Relaxed crystal structures

Cu3SiO5 (C2/m), relaxed in r2SCAN+U:
{"group": "C2/m", "cell": {"a": 9.652, "b": 6.105, "c": 7.826, "beta": 115.36}, "sites": [["Cu", "4e", 0.25, 0.25, 0], ["Cu", "4i", 0.1066, 0, 0.1963], ["Cu", "4h", 0, 0.2577, 0.5], ["Si", "4i", 0.2758, 0, 0.651], ["O", "4i", 0.1114, 0, 0.4496], ["O", "4i", 0.1213, 0, 0.9583], ["O", "4i", 0.4237, 0, 0.6026], ["O", "8j", 0.2647, 0.2199, 0.7592]]}
